Relaxed point defects in Au3SnP7 (P21/m)

Each is one defect in a periodic cell, named by the atoms that it adds and removes. Nearby atoms may have rearranged, and its site needn't be the most stable one. Unless it was free, the lattice is the bulk crystal's, which may come from another functional.

Au in place of one P atom (Au19P41Sn6, charge +2), loosely relaxed in r2SCAN:
66
Lattice="8.4033 0 -6.1001 0 11.0597 0 10.5886 0 6.1173" pbc="T T T"
P 9.846 4.503 -4.958
P 9.767 1.029 -4.916
P 6.126 8.269 -4.354
P 9.05 6.472 -4.33
P 9.023 10.117 -4.342
Au 8.193 2.788 -4.229
Au 5.777 4.323 -4.193
Au 9.076 9.643 -1.973
P 8.831 3.132 -1.885
Au 2.613 6.679 -1.897
Au 8.955 6.673 -1.896
Au 15.318 6.705 -1.894
Au 6.549 8.296 -1.911
Au 12.859 8.313 -1.894
P 5.664 0.858 -1.771
P 11.977 0.999 -1.761
P 5.706 4.569 -1.777
P 12.094 4.598 -1.777
Au 15.273 9.92 -1.83
P 14.928 2.784 -1.738
P 4.917 6.548 -1.188
P 11.291 6.555 -1.161
P 4.932 10.009 -1.16
P 11.284 10.077 -1.172
P 1.399 0.866 -1.007
P 14.036 0.879 -0.994
Au 7.91 1.089 -1.014
P 7.751 4.745 -0.988
P 14.125 4.699 -0.993
Sn 4.517 2.729 -0.294
Sn 17.123 2.759 -0.283
Sn 10.832 2.86 -0.293
Sn 1.836 8.277 0.282
Sn 8.156 8.305 0.332
Sn 14.5 8.269 0.309
P 4.903 6.413 1.012
P 11.234 6.393 1.039
P 17.575 6.373 1.023
P 4.881 10.178 1.026
P 11.257 10.191 1.031
P 17.562 10.185 1
P 14.003 1.007 1.202
P 7.71 4.523 1.2
P 14.053 4.508 1.201
P 7.638 0.962 1.316
P 6.962 6.489 1.803
P 13.292 6.481 1.802
P 4.017 8.272 1.778
P 10.385 8.287 1.769
P 6.923 10.076 1.825
P 13.313 10.083 1.789
Au 3.673 1.114 1.908
Au 9.973 1.065 1.905
Au 16.303 1.131 1.918
Au 6.134 2.757 1.942
Au 12.425 2.752 1.931
Au 3.74 4.384 1.897
Au 10.005 4.355 1.915
Au 10.782 8.276 4.195
Au 13.201 9.926 4.216
P 9.923 0.957 4.329
P 12.88 2.755 4.35
P 9.945 4.558 4.327
P 9.206 6.538 4.933
P 9.206 10.035 4.907
P 12.018 4.648 5.07

Au in place of one P atom (Au19P41Sn6, charge -2), loosely relaxed in r2SCAN:
66
Lattice="8.4033 0 -6.1001 0 11.0597 0 10.5886 0 6.1173" pbc="T T T"
P 7.048 6.411 -5.065
P 7.053 10.165 -5.086
P 9.794 4.48 -4.885
P 9.77 1.013 -4.847
Au 8.106 2.767 -4.3
P 9.109 6.498 -4.329
P 6.171 8.273 -4.346
P 9.103 10.051 -4.339
Au 15.348 6.637 -1.891
Au 9.032 6.785 -1.928
Au 6.47 8.277 -1.94
Au 12.918 8.267 -1.891
Au 9.039 9.789 -1.925
Au 15.34 9.903 -1.886
P 5.711 0.868 -1.776
P 14.931 2.76 -1.782
P 12.057 4.518 -1.765
P 5.699 4.653 -1.802
P 12.054 0.983 -1.743
Au 8.519 2.737 -1.556
P 7.781 4.868 -1.153
P 11.335 6.516 -1.193
P 4.885 10.013 -1.163
P 11.353 10.046 -1.206
P 7.767 0.622 -1.09
P 4.868 6.561 -1.149
P 14.1 0.843 -1.011
P 1.369 0.899 -0.962
P 1.394 4.612 -0.997
P 14.106 4.655 -1.035
Sn 4.578 2.762 -0.3
Sn 17.063 2.775 -0.306
Sn 10.797 2.752 -0.22
Sn 1.879 8.276 0.207
Sn 8.15 8.266 0.275
Sn 14.563 8.271 0.289
P 4.903 6.392 1.044
P 11.291 6.399 1.005
P 4.915 10.163 1.034
P 11.297 10.161 0.993
P 7.743 0.909 1.109
P 7.773 4.574 1.068
P 14.053 1.002 1.194
P 14.069 4.488 1.166
P 10.419 8.276 1.729
P 6.973 6.478 1.798
P 13.338 6.47 1.788
P 4.042 8.271 1.777
P 6.975 10.051 1.795
P 13.347 10.085 1.787
Au 10.041 0.964 1.949
Au 3.715 1.108 1.916
Au 16.358 1.091 1.903
Au 6.246 2.752 1.872
Au 12.422 2.753 1.921
Au 3.733 4.351 1.905
Au 16.36 4.448 1.891
Au 10.054 4.523 1.937
Au 13.181 6.566 4.19
Au 10.79 8.284 4.153
Au 13.189 9.996 4.208
P 9.916 0.964 4.35
P 9.936 4.564 4.334
P 12.878 2.756 4.367
P 9.248 10.037 4.935
P 9.245 6.546 4.955

Au in place of one P atom (Au19P41Sn6, charge -4), loosely relaxed in r2SCAN:
66
Lattice="8.4033 0 -6.1001 0 11.0597 0 10.5886 0 6.1173" pbc="T T T"
P 7.069 6.437 -5.081
P 7.134 10.225 -5.062
Au 9.844 1.34 -4.998
P 9.812 4.141 -4.976
P 9.134 6.365 -4.351
P 6.233 8.301 -4.383
P 9.139 10.211 -4.274
Au 7.894 2.943 -4.031
Au 8.979 6.576 -1.923
Au 15.336 6.683 -1.895
Au 6.536 8.281 -1.94
Au 12.927 8.325 -1.897
Au 8.984 9.882 -1.883
Au 2.667 9.991 -1.893
Au 15.365 10.013 -1.87
P 5.657 0.965 -1.754
P 11.988 0.975 -1.759
P 5.609 4.533 -1.762
P 12.011 4.619 -1.796
Au 2.632 6.711 -1.846
P 8.53 2.775 -1.743
P 14.912 2.793 -1.743
P 4.96 6.535 -1.174
P 11.295 6.582 -1.162
P 4.978 10.04 -1.186
P 11.304 10.047 -1.181
P 14.066 4.695 -1.064
P 7.705 0.855 -1.029
P 14.039 0.903 -0.991
P 7.666 4.665 -1.02
Sn 10.739 2.821 -0.309
Sn 17.086 2.799 -0.204
Sn 4.292 2.652 -0.135
Sn 8.238 8.297 0.242
Sn 14.599 8.314 0.291
Sn 1.8 8.323 0.375
P 4.929 6.439 1.024
P 11.282 6.462 1.045
P 4.99 10.169 1.01
P 11.302 10.185 1.018
P 14.029 4.575 1.134
P 7.692 1.008 1.16
P 14.046 1.033 1.203
P 7.699 4.569 1.186
Au 10.029 1.1 1.782
Au 12.419 2.833 1.775
P 6.972 6.539 1.785
P 13.313 6.532 1.814
P 4.078 8.312 1.758
P 10.417 8.321 1.788
P 7.031 10.083 1.782
P 13.358 10.109 1.782
Au 16.347 0.96 1.927
Au 6.191 2.823 1.921
Au 3.701 4.527 1.909
Au 10 4.506 1.883
Au 16.267 4.619 1.921
Au 3.993 0.999 2.033
P 12.855 2.821 4.131
P 9.933 1.032 4.234
Au 10.832 8.34 4.227
P 9.937 4.58 4.334
P 11.988 0.997 4.892
P 9.241 6.566 4.936
P 9.292 10.122 4.931
P 11.996 4.602 5.072

Au in place of one P atom (Au19P41Sn6, charge +1, atomic moments summing to 0.6 μB), relaxed in r2SCAN:
66
Lattice="8.4033 0 -6.1001 0 11.0597 0 10.5886 0 6.1173" pbc="T T T"
P 9.833 4.516 -4.966
P 9.763 1.026 -4.913
P 6.137 8.277 -4.352
Au 8.189 2.798 -4.261
P 9.055 6.474 -4.327
P 9.037 10.107 -4.343
Au 9.077 9.655 -1.967
P 8.832 3.096 -1.909
Au 2.624 6.675 -1.9
Au 8.965 6.665 -1.899
Au 15.317 6.681 -1.9
Au 6.548 8.305 -1.909
Au 12.863 8.308 -1.892
P 5.67 0.867 -1.758
P 11.978 1.005 -1.758
P 5.708 4.565 -1.779
P 12.08 4.6 -1.781
Au 15.284 9.915 -1.825
P 14.919 2.79 -1.735
P 4.934 6.544 -1.188
P 11.286 6.558 -1.165
P 4.935 10.019 -1.155
P 11.291 10.081 -1.169
P 1.398 0.875 -1.011
P 14.032 0.883 -0.994
Au 7.904 1.114 -0.97
P 7.762 4.733 -1.019
P 14.108 4.698 -0.995
Sn 4.511 2.733 -0.289
Sn 17.108 2.767 -0.272
Sn 10.816 2.86 -0.293
Sn 1.836 8.275 0.273
Sn 8.16 8.297 0.319
Sn 14.511 8.269 0.306
P 4.915 6.397 1.013
P 11.243 6.401 1.038
P 17.583 6.384 1.033
P 4.877 10.166 1.039
P 11.262 10.191 1.033
P 17.576 10.189 1.008
P 13.999 1.009 1.203
P 7.713 4.501 1.175
P 14.049 4.511 1.201
P 7.624 0.928 1.347
P 6.973 6.468 1.793
P 13.297 6.485 1.803
P 4.018 8.256 1.774
P 10.386 8.287 1.764
P 6.918 10.04 1.844
P 13.321 10.084 1.789
Au 9.969 1.048 1.912
Au 3.67 1.118 1.91
Au 16.296 1.124 1.928
Au 6.13 2.747 1.947
Au 12.421 2.758 1.926
Au 3.729 4.386 1.895
Au 10.006 4.378 1.907
Au 16.359 4.359 1.924
Au 10.778 8.285 4.19
Au 13.204 9.915 4.214
P 9.923 0.974 4.334
P 9.934 4.565 4.321
P 12.87 2.768 4.351
P 9.206 6.547 4.936
P 9.214 10.047 4.912
P 12.003 4.663 5.061

Au in place of one P atom (Au19P41Sn6, charge -1, atomic moments summing to 0.6 μB), loosely relaxed in r2SCAN:
66
Lattice="8.4033 0 -6.1001 0 11.0597 0 10.5886 0 6.1173" pbc="T T T"
P 7.044 6.402 -5.066
P 7.047 10.167 -5.091
P 9.78 1 -4.862
P 9.804 4.496 -4.876
P 6.169 8.272 -4.352
Au 8.149 2.761 -4.331
P 9.103 6.508 -4.328
P 9.097 10.049 -4.342
Au 15.331 6.626 -1.879
Au 9.038 6.804 -1.932
Au 6.477 8.273 -1.945
Au 12.922 8.271 -1.9
Au 9.039 9.783 -1.932
Au 15.336 9.92 -1.877
P 5.727 0.875 -1.782
P 12.024 0.973 -1.764
P 14.907 2.758 -1.793
P 12.031 4.532 -1.776
P 5.722 4.642 -1.8
Au 8.47 2.742 -1.533
P 11.332 6.532 -1.19
P 4.885 6.552 -1.161
P 4.902 10.017 -1.18
P 11.345 10.033 -1.212
P 7.778 0.597 -1.068
P 7.8 4.902 -1.115
P 1.38 0.884 -0.975
P 14.068 0.851 -1.017
P 1.397 4.619 -0.987
P 14.077 4.647 -1.038
Sn 4.58 2.763 -0.307
Sn 17.043 2.766 -0.322
Sn 10.827 2.756 -0.193
Sn 1.88 8.276 0.211
Sn 8.146 8.271 0.279
Sn 14.564 8.271 0.286
P 4.911 6.388 1.04
P 11.295 6.404 1.009
P 4.923 10.168 1.023
P 11.297 10.16 0.986
P 7.736 0.911 1.123
P 7.76 4.58 1.093
P 14.05 1 1.198
P 14.064 4.487 1.177
P 10.413 8.276 1.734
P 6.97 6.49 1.811
P 13.342 6.473 1.793
P 4.047 8.273 1.763
P 6.974 10.051 1.805
P 13.346 10.08 1.783
Au 10.033 0.972 1.94
Au 3.721 1.106 1.895
Au 16.374 1.113 1.901
Au 6.234 2.751 1.868
Au 12.45 2.754 1.949
Au 3.736 4.35 1.894
Au 16.378 4.402 1.894
Au 10.04 4.537 1.941
Au 13.19 6.569 4.197
Au 10.791 8.278 4.156
Au 13.2 9.979 4.203
P 9.924 0.961 4.345
P 9.938 4.561 4.337
P 12.875 2.757 4.385
P 9.246 10.032 4.928
P 9.229 6.539 4.951

Au in place of one P atom (Au19P41Sn6, charge -3, atomic moments summing to 0.6 μB), loosely relaxed in r2SCAN:
66
Lattice="8.4033 0 -6.1001 0 11.0597 0 10.5886 0 6.1173" pbc="T T T"
P 7.102 6.461 -5.078
P 7.117 10.222 -5.067
Au 9.76 1.393 -5.003
P 9.838 3.932 -4.965
P 9.153 6.391 -4.36
P 6.214 8.305 -4.376
P 9.133 10.251 -4.272
Au 7.82 2.945 -3.982
Au 8.977 6.631 -1.939
Au 15.343 6.685 -1.879
Au 6.53 8.287 -1.935
Au 12.918 8.321 -1.894
Au 2.675 9.904 -1.91
Au 8.975 9.897 -1.88
Au 15.363 10.012 -1.875
P 5.666 0.953 -1.79
P 11.97 0.983 -1.776
P 5.659 4.598 -1.786
P 12.008 4.615 -1.803
Au 2.618 6.683 -1.84
P 8.523 2.798 -1.712
P 14.915 2.798 -1.734
P 11.287 6.581 -1.17
P 4.97 10.042 -1.194
P 11.296 10.052 -1.187
P 14.061 4.7 -1.063
P 4.938 6.557 -1.147
P 7.712 0.863 -1.019
P 14.026 0.891 -1.014
P 1.432 4.552 -0.992
P 7.705 4.706 -1.004
Sn 4.441 2.758 -0.265
Sn 10.749 2.822 -0.306
Sn 17.094 2.78 -0.205
Sn 8.211 8.301 0.248
Sn 14.586 8.311 0.291
Sn 1.774 8.34 0.391
P 4.908 6.422 1.048
P 11.274 6.453 1.039
P 4.948 10.177 1.001
P 11.276 10.188 1.015
P 14.03 4.577 1.136
P 7.682 1.005 1.168
P 14.012 1.021 1.186
P 7.715 4.594 1.194
Au 10.014 1.126 1.815
Au 12.425 2.826 1.779
P 6.959 6.547 1.805
P 13.306 6.528 1.819
P 4.055 8.311 1.765
P 10.402 8.311 1.778
P 6.988 10.094 1.786
P 13.329 10.095 1.771
Au 16.304 0.948 1.906
Au 6.234 2.837 1.925
Au 3.714 4.403 1.9
Au 10.017 4.488 1.911
Au 16.267 4.678 1.893
Au 4.007 1.104 1.981
P 12.905 2.805 4.135
Au 10.829 8.323 4.22
P 9.994 1.018 4.274
P 9.958 4.556 4.362
P 12.075 0.951 4.888
P 9.255 6.557 4.938
P 9.292 10.113 4.927

Sn in place of one Au atom (Au17P42Sn7, charge +1), loosely relaxed in r2SCAN:
66
Lattice="8.4033 0 -6.1001 0 11.0597 0 10.5886 0 6.1173" pbc="T T T"
P 9.892 0.93 -4.94
P 9.818 4.514 -4.936
P 9.063 6.48 -4.303
P 6.146 8.289 -4.348
P 9.094 10.062 -4.321
Sn 8.089 2.653 -4.072
Au 2.65 6.631 -1.907
Au 15.293 6.633 -1.885
Au 8.955 6.659 -1.893
Au 6.54 8.287 -1.915
Au 12.869 8.29 -1.92
Au 2.67 9.948 -1.91
Au 8.981 9.945 -1.893
Au 15.312 9.953 -1.881
P 11.975 0.967 -1.75
P 14.788 2.781 -1.825
P 5.695 4.546 -1.809
P 11.948 4.578 -1.774
P 5.686 0.972 -1.748
P 8.699 2.762 -1.549
P 4.959 6.53 -1.183
P 11.259 6.57 -1.175
P 4.981 10.041 -1.176
P 11.293 10.037 -1.19
P 13.997 4.68 -1.059
P 7.741 0.847 -0.968
P 14.024 0.862 -1.027
P 7.748 4.663 -1.007
Sn 16.946 2.869 -0.428
Sn 4.475 2.785 -0.271
Sn 10.884 2.77 -0.117
Sn 1.903 8.267 0.251
Sn 8.191 8.286 0.279
Sn 14.526 8.289 0.267
P 4.94 6.392 1.023
P 11.254 6.442 1.021
P 17.618 6.436 1.001
P 4.964 10.174 1.025
P 11.283 10.181 1.007
P 17.639 10.163 0.99
P 7.712 0.992 1.228
P 14.026 1.01 1.184
P 7.714 4.512 1.192
P 13.988 4.526 1.154
P 4.082 8.271 1.748
P 6.985 6.49 1.801
P 13.3 6.507 1.793
P 10.392 8.305 1.763
P 7.009 10.07 1.797
P 13.334 10.089 1.778
Au 16.312 0.84 1.945
Au 10.024 1.01 1.949
Au 3.755 1.107 1.918
Au 6.136 2.767 1.89
Au 3.697 4.434 1.898
Au 10.009 4.543 1.914
Au 16.27 4.679 1.876
Au 12.534 2.77 2.006
Au 10.825 8.303 4.193
P 9.924 0.987 4.346
P 9.942 4.61 4.288
P 12.846 2.772 4.383
P 9.212 6.578 4.903
P 9.234 10.055 4.897
P 11.978 0.867 5.085
P 11.972 4.65 5.085

Sn in place of one Au atom (Au17P42Sn7, charge +3), loosely relaxed in r2SCAN:
66
Lattice="8.4033 0 -6.1001 0 11.0597 0 10.5886 0 6.1173" pbc="T T T"
P 7.006 6.408 -5.087
P 9.846 0.955 -4.9
P 9.859 4.563 -4.921
P 9.049 6.504 -4.28
P 6.119 8.289 -4.334
P 9.052 10.078 -4.292
Sn 8.169 2.763 -4.074
Au 2.633 6.603 -1.894
Au 8.971 6.653 -1.866
Au 15.291 6.665 -1.884
Au 6.557 8.285 -1.9
Au 12.865 8.295 -1.916
Au 8.975 9.937 -1.872
Au 15.301 9.947 -1.892
Au 2.651 9.978 -1.896
P 5.664 0.976 -1.798
P 11.982 0.954 -1.758
P 14.79 2.772 -1.803
P 5.665 4.569 -1.813
P 11.995 4.593 -1.772
P 8.621 2.778 -1.577
P 4.944 6.56 -1.192
P 11.275 6.573 -1.156
P 4.97 10.041 -1.214
P 11.285 10.034 -1.175
P 7.714 0.834 -1.001
P 14.034 0.845 -1.009
P 7.72 4.692 -1.017
P 14.046 4.686 -1.028
Sn 16.97 2.78 -0.5
Sn 4.474 2.78 -0.28
Sn 10.903 2.781 -0.198
Sn 1.887 8.286 0.259
Sn 8.201 8.285 0.304
Sn 14.516 8.288 0.276
P 4.945 6.409 1.018
P 11.278 6.401 1.041
P 4.953 10.182 0.993
P 11.276 10.179 1.029
P 17.602 10.188 1.004
P 7.691 1.005 1.2
P 14.022 1.008 1.198
P 7.71 4.518 1.189
P 14.052 4.511 1.182
P 4.074 8.284 1.75
Au 16.405 4.358 1.845
P 6.987 6.496 1.805
P 13.333 6.492 1.808
P 10.412 8.283 1.78
P 6.992 10.087 1.789
P 13.331 10.088 1.796
Au 3.732 1.059 1.921
Au 10.012 1.079 1.908
Au 16.377 1.133 1.861
Au 6.126 2.766 1.886
Au 3.74 4.445 1.911
Au 10.033 4.428 1.897
Au 12.507 2.762 1.984
Au 10.812 8.286 4.206
P 9.912 0.939 4.321
P 9.916 4.602 4.305
P 12.849 2.77 4.378
P 9.193 6.569 4.934
P 9.212 10.031 4.908
P 11.96 0.885 5.109
P 11.965 4.641 5.087

Sn in place of one Au atom (Au17P42Sn7, charge -1), loosely relaxed in r2SCAN:
66
Lattice="8.4033 0 -6.1001 0 11.0597 0 10.5886 0 6.1173" pbc="T T T"
P 7.027 6.418 -5.102
P 9.834 0.974 -4.929
P 9.812 4.5 -4.949
P 6.185 8.292 -4.368
P 9.062 6.47 -4.325
P 9.098 10.072 -4.345
Sn 7.925 2.775 -4.035
Au 2.696 6.578 -1.884
Au 8.961 6.631 -1.914
Au 15.302 6.623 -1.877
Au 6.56 8.294 -1.944
Au 12.887 8.301 -1.909
Au 2.65 9.958 -1.907
Au 8.984 9.962 -1.915
Au 15.31 9.959 -1.882
P 5.676 0.975 -1.77
P 11.984 0.972 -1.752
P 14.796 2.79 -1.808
P 5.682 4.577 -1.797
P 11.956 4.586 -1.762
P 8.698 2.756 -1.547
P 5.004 6.55 -1.173
P 11.261 6.574 -1.169
P 11.296 10.039 -1.201
P 4.975 10.053 -1.175
P 7.738 0.857 -0.998
P 14.03 0.874 -1.026
P 7.739 4.669 -0.998
P 14.007 4.683 -1.039
Sn 16.922 2.79 -0.355
Sn 4.46 2.792 -0.259
Sn 10.866 2.758 -0.11
Sn 1.909 8.23 0.194
Sn 8.189 8.313 0.264
Sn 14.561 8.28 0.273
P 4.945 6.425 1.028
P 11.274 6.446 1.031
P 4.949 10.188 1.033
P 11.3 10.159 0.99
P 17.64 10.167 0.991
P 7.713 0.987 1.206
P 14.034 1.004 1.187
P 7.71 4.534 1.196
P 14.021 4.534 1.177
P 6.989 6.512 1.805
P 13.321 6.497 1.815
P 4.061 8.296 1.754
P 10.402 8.3 1.755
P 6.979 10.085 1.803
P 13.347 10.082 1.777
Au 16.331 0.88 1.903
Au 10.039 0.959 1.917
Au 3.712 1.13 1.914
Au 6.141 2.763 1.896
Au 3.7 4.453 1.907
Au 10.011 4.546 1.936
Au 16.313 4.608 1.873
Au 12.536 2.771 2.004
Au 10.8 8.292 4.163
P 9.932 0.955 4.304
P 9.936 4.573 4.319
P 12.832 2.756 4.391
P 9.225 6.548 4.922
P 9.231 10.052 4.898
P 11.97 0.849 5.096
P 11.971 4.64 5.084

Sn in place of one Au atom (Au17P42Sn7, charge +2, atomic moments summing to 0.7 μB), loosely relaxed in r2SCAN:
66
Lattice="8.4033 0 -6.1001 0 11.0597 0 10.5886 0 6.1173" pbc="T T T"
P 9.856 0.954 -4.919
P 9.846 4.543 -4.931
P 9.06 6.496 -4.292
P 6.134 8.287 -4.341
P 9.071 10.077 -4.304
Sn 8.119 2.736 -4.078
Au 2.642 6.616 -1.899
Au 15.293 6.648 -1.883
Au 8.964 6.656 -1.879
Au 6.549 8.286 -1.908
Au 12.867 8.292 -1.917
Au 8.975 9.945 -1.881
Au 15.306 9.948 -1.886
Au 2.661 9.964 -1.903
P 5.674 0.978 -1.777
P 11.978 0.96 -1.757
P 14.789 2.775 -1.811
P 5.681 4.56 -1.803
P 11.974 4.585 -1.771
P 8.654 2.771 -1.563
P 4.95 6.547 -1.185
P 11.267 6.569 -1.164
P 4.976 10.043 -1.198
P 11.288 10.035 -1.184
P 7.723 0.843 -0.982
P 14.027 0.853 -1.017
P 7.733 4.679 -1.006
P 14.025 4.681 -1.04
Sn 16.965 2.802 -0.474
Sn 4.476 2.783 -0.273
Sn 10.889 2.774 -0.164
Sn 1.895 8.282 0.255
Sn 8.195 8.286 0.292
Sn 14.521 8.286 0.273
P 4.943 6.404 1.022
P 11.269 6.418 1.033
P 17.61 6.42 1.015
P 4.957 10.182 1.006
P 11.281 10.177 1.017
P 17.621 10.175 0.996
P 7.701 1.001 1.215
P 14.019 1.01 1.191
P 7.714 4.516 1.196
P 14.024 4.514 1.17
P 4.077 8.281 1.749
P 6.987 6.494 1.806
P 13.319 6.496 1.803
P 10.403 8.291 1.77
P 6.998 10.081 1.794
P 13.332 10.088 1.787
Au 10.02 1.048 1.92
Au 16.344 0.985 1.894
Au 3.737 1.082 1.918
Au 6.13 2.767 1.891
Au 3.723 4.437 1.908
Au 10.027 4.477 1.908
Au 16.345 4.518 1.861
Au 12.512 2.767 1.993
Au 10.82 8.292 4.199
P 9.922 0.952 4.324
P 9.928 4.602 4.299
P 12.849 2.769 4.381
P 9.203 6.57 4.918
P 9.223 10.037 4.901
P 11.969 0.875 5.097
P 11.969 4.645 5.085

P in place of one Au atom (Au17P43Sn6, charge +2), relaxed in r2SCAN:
66
Lattice="8.4033 0 -6.1001 0 11.0597 0 10.5886 0 6.1173" pbc="T T T"
P 9.869 1.03 -4.874
P 9.872 4.475 -4.893
P 6.147 8.283 -4.354
P 9.04 6.443 -4.283
P 9.052 10.128 -4.288
P 8.46 2.732 -4.107
Au 2.632 6.59 -1.893
Au 15.304 6.621 -1.902
Au 8.969 6.692 -1.886
Au 6.53 8.284 -1.92
Au 12.887 8.286 -1.93
Au 8.987 9.903 -1.877
Au 2.644 9.996 -1.901
Au 15.316 9.965 -1.903
P 5.685 0.987 -1.82
P 11.979 0.964 -1.768
P 14.869 2.776 -1.786
P 5.69 4.547 -1.839
P 11.974 4.573 -1.777
P 8.705 2.767 -1.711
P 4.948 6.531 -1.198
P 11.273 6.565 -1.174
P 11.303 10.031 -1.194
P 4.968 10.058 -1.213
P 7.744 0.849 -1.074
P 7.755 4.663 -1.088
P 14.022 4.669 -1.057
P 14.025 0.865 -1.037
Sn 4.518 2.78 -0.285
Sn 10.885 2.764 -0.16
Sn 16.979 2.787 -0.222
Sn 1.909 8.288 0.25
Sn 8.181 8.288 0.29
Sn 14.526 8.287 0.262
P 4.942 6.394 1.003
P 11.243 6.425 1.031
P 17.602 6.409 0.997
P 4.957 10.196 0.993
P 11.272 10.176 1.007
P 17.614 10.182 0.99
P 7.741 4.495 1.145
P 7.725 1.02 1.154
P 13.976 1.016 1.168
P 13.973 4.522 1.152
P 4.094 8.286 1.74
P 6.994 6.469 1.774
P 13.294 6.503 1.798
P 10.385 8.296 1.771
P 7.006 10.106 1.764
P 13.317 10.091 1.783
Au 16.274 0.906 1.882
Au 10.009 1.022 1.941
Au 3.766 1.12 1.901
Au 6.17 2.769 1.904
Au 3.757 4.416 1.9
Au 10.011 4.504 1.945
Au 16.254 4.651 1.872
Au 12.51 2.773 1.999
Au 10.821 8.29 4.209
P 9.896 4.543 4.343
P 9.889 1.001 4.354
P 12.861 2.766 4.382
P 9.213 6.551 4.905
P 9.234 10.048 4.894
P 11.938 0.917 5.126
P 11.943 4.603 5.115

P in place of one Au atom (Au17P43Sn6, charge -2), loosely relaxed in r2SCAN:
66
Lattice="8.4033 0 -6.1001 0 11.0597 0 10.5886 0 6.1173" pbc="T T T"
P 7.042 6.396 -5.074
P 7.042 10.188 -5.093
P 9.763 1.051 -4.874
P 9.792 4.473 -4.864
P 6.198 8.295 -4.371
P 9.104 10.111 -4.351
P 7.477 2.781 -4.324
P 9.102 6.463 -4.334
Au 2.677 6.612 -1.871
Au 8.978 6.628 -1.917
Au 15.321 6.622 -1.875
Au 6.544 8.296 -1.944
Au 12.902 8.294 -1.891
Au 2.645 9.943 -1.897
Au 8.994 9.978 -1.916
Au 15.327 9.964 -1.883
P 5.642 0.965 -1.77
P 11.997 0.979 -1.752
P 8.655 2.76 -1.793
P 14.884 2.777 -1.763
P 5.665 4.571 -1.762
P 11.996 4.57 -1.767
P 11.287 6.558 -1.167
P 4.962 10.046 -1.153
P 11.307 10.047 -1.189
P 7.718 0.9 -1.053
P 4.997 6.547 -1.15
P 1.419 0.862 -0.963
P 14.042 0.87 -0.991
P 1.421 4.642 -0.954
P 7.742 4.622 -1.047
P 14.045 4.663 -1.009
Sn 17.148 2.762 -0.416
Sn 4.455 2.78 -0.227
Sn 10.772 2.77 -0.194
Sn 1.893 8.271 0.234
Sn 8.204 8.289 0.233
Sn 14.558 8.28 0.296
P 4.974 6.423 1.037
P 11.276 6.443 1.036
P 11.277 10.163 1.008
P 4.959 10.172 1.053
P 7.713 1.001 1.171
P 14.031 0.986 1.22
P 7.747 4.509 1.171
P 14.03 4.522 1.203
P 7.03 6.493 1.792
P 13.325 6.489 1.819
P 4.084 8.292 1.773
P 10.38 8.295 1.757
P 7.009 10.082 1.782
P 13.316 10.07 1.8
Au 10.017 1.006 1.917
Au 16.322 1.006 1.9
Au 3.691 1.08 1.907
Au 6.149 2.764 1.936
Au 3.727 4.461 1.905
Au 10.039 4.522 1.929
Au 16.304 4.566 1.921
Au 12.458 2.76 1.953
Au 10.81 8.291 4.176
P 9.974 0.919 4.309
P 9.98 4.614 4.315
P 12.832 2.765 4.391
P 9.242 10.033 4.931
P 9.232 6.558 4.952

P in place of one Au atom (Au17P43Sn6, charge +1, atomic moments summing to 0.5 μB), relaxed in r2SCAN:
66
Lattice="8.4033 0 -6.1001 0 11.0597 0 10.5886 0 6.1173" pbc="T T T"
P 9.895 1.042 -4.992
P 9.89 4.46 -5.002
P 8.529 2.743 -4.501
P 9.047 6.41 -4.286
P 6.163 8.287 -4.341
P 9.062 10.165 -4.295
Au 2.654 6.633 -1.9
Au 8.965 6.645 -1.878
Au 15.294 6.628 -1.877
Au 6.555 8.287 -1.915
Au 12.871 8.288 -1.915
Au 2.666 9.946 -1.91
Au 8.978 9.961 -1.873
Au 15.307 9.962 -1.879
P 5.703 0.986 -1.789
P 11.969 0.974 -1.766
P 14.887 2.774 -1.771
P 5.712 4.552 -1.809
P 11.967 4.565 -1.776
P 8.672 2.768 -1.639
P 4.963 6.539 -1.184
P 11.27 6.558 -1.168
P 11.298 10.039 -1.19
P 4.983 10.053 -1.194
P 7.743 0.887 -0.984
P 14.02 0.875 -1.029
P 7.755 4.64 -0.997
P 14.02 4.655 -1.047
Sn 4.514 2.782 -0.287
Sn 10.804 2.77 -0.184
Sn 17.057 2.786 -0.173
Sn 1.886 8.284 0.27
Sn 8.184 8.286 0.287
Sn 14.529 8.284 0.27
P 4.936 6.406 1.018
P 11.244 6.423 1.037
P 17.602 6.398 1.013
P 4.951 10.185 1.014
P 11.267 10.177 1.013
P 17.615 10.197 1.001
P 7.699 1.003 1.219
P 13.969 1.013 1.173
P 7.716 4.514 1.208
P 13.973 4.518 1.157
P 6.981 6.494 1.808
P 13.3 6.502 1.792
P 4.074 8.287 1.752
P 10.383 8.294 1.771
P 6.992 10.082 1.798
P 13.316 10.082 1.777
Au 16.249 0.896 1.918
Au 10.006 1.028 1.944
Au 3.75 1.115 1.906
Au 6.144 2.768 1.923
Au 12.452 2.772 1.939
Au 3.742 4.414 1.903
Au 10.01 4.493 1.946
Au 16.245 4.642 1.902
Au 10.812 8.288 4.211
P 12.878 2.767 4.326
P 9.908 4.554 4.346
P 9.905 0.989 4.356
P 9.21 6.547 4.919
P 9.23 10.052 4.907
P 11.979 0.877 5.032
P 11.98 4.64 5.025
